Relaxed crystal structures

Ti3Rh2Cd3 (P-62m), relaxed in r2SCAN:
{"group": "P-62m", "cell": {"a": 7.292, "c": 2.982}, "sites": [["Ti", "3f", 0.4253, 0, 0], ["Rh", "2d", "1/3", "2/3", 0.5], ["Cd", "3g", 0.7715, 0, 0.5]]}

Ti6Si2B (P-62m), relaxed in r2SCAN:
{"group": "P-62m", "cell": {"a": 6.771, "c": 3.305}, "sites": [["Ti", "3f", 0.2386, 0, 0], ["Ti", "3g", 0.5998, 0, 0.5], ["Si", "2c", "1/3", "2/3", 0], ["B", "1b", 0, 0, 0.5]]}

Ti6Ga2B (P-62m), relaxed in r2SCAN:
{"group": "P-62m", "cell": {"a": 6.984, "c": 3.246}, "sites": [["Ti", "3f", 0.2347, 0, 0], ["Ti", "3g", 0.6089, 0, 0.5], ["Ga", "2c", "1/3", "2/3", 0], ["B", "1b", 0, 0, 0.5]]}

Ti6BeGa2 (P-62m), relaxed in r2SCAN:
{"group": "P-62m", "cell": {"a": 7.17, "c": 3.185}, "sites": [["Ti", "3f", 0.2546, 0, 0], ["Ti", "3g", 0.6088, 0, 0.5], ["Ga", "2c", "1/3", "2/3", 0], ["Be", "1b", 0, 0, 0.5]]}

Ti5Nb (P-62m), relaxed in r2SCAN:
{"group": "P-62m", "cell": {"a": 5.072, "c": 4.714}, "sites": [["Nb", "1a", 0, 0, 0], ["Ti", "2c", "1/3", "2/3", 0], ["Ti", "3g", 0.3337, 0, 0.5]]}

Ti8Mo (P-62m), relaxed in r2SCAN:
{"group": "P-62m", "cell": {"a": 7.929, "c": 2.776}, "sites": [["Mo", "1a", 0, 0, 0], ["Ti", "2c", "1/3", "2/3", 0], ["Ti", "3f", 0.3333, 0, 0], ["Ti", "3g", 0.6659, 0, 0.5]]}

Ti5Sn (P-62m), relaxed in r2SCAN:
{"group": "P-62m", "cell": {"a": 5.09, "c": 4.776}, "sites": [["Sn", "1a", 0, 0, 0], ["Ti", "2c", "1/3", "2/3", 0], ["Ti", "3g", 0.3246, 0, 0.5]]}

Zr3Ti5Mo (P-62m), relaxed in r2SCAN:
{"group": "P-62m", "cell": {"a": 8.312, "c": 2.905}, "sites": [["Mo", "1a", 0, 0, 0], ["Ti", "2c", "1/3", "2/3", 0], ["Ti", "3f", 0.3253, 0, 0], ["Zr", "3g", 0.6645, 0, 0.5]]}

Ti8Nb (P-62m), relaxed in r2SCAN:
{"group": "P-62m", "cell": {"a": 7.962, "c": 2.813}, "sites": [["Nb", "1a", 0, 0, 0], ["Ti", "2c", "1/3", "2/3", 0], ["Ti", "3f", 0.3344, 0, 0], ["Ti", "3g", 0.6613, 0, 0.5]]}

Ti7Nb2 (P-62m), relaxed in r2SCAN:
{"group": "P-62m", "cell": {"a": 8.022, "c": 2.797}, "sites": [["Ti", "1a", 0, 0, 0], ["Nb", "2c", "1/3", "2/3", 0], ["Ti", "3f", 0.3322, 0, 0], ["Ti", "3g", 0.6721, 0, 0.5]]}

Ti7Ta2 (P-62m), relaxed in r2SCAN:
{"group": "P-62m", "cell": {"a": 8.045, "c": 2.789}, "sites": [["Ti", "1a", 0, 0, 0], ["Ta", "2c", "1/3", "2/3", 0], ["Ti", "3f", 0.3298, 0, 0], ["Ti", "3g", 0.668, 0, 0.5]]}

Ti5Nb (P-62m), relaxed in r2SCAN:
{"group": "P-62m", "cell": {"a": 7.995, "c": 5.604}, "sites": [["Ti", "1a", 0, 0, 0], ["Nb", "2c", "1/3", "2/3", 0], ["Ti", "3f", 0.3306, 0, 0], ["Nb", "1b", 0, 0, 0.5], ["Ti", "2d", "1/3", "2/3", 0.5], ["Ti", "3g", 0.3355, 0, 0.5], ["Ti", "6i", 0.6665, 0, 0.2513]]}
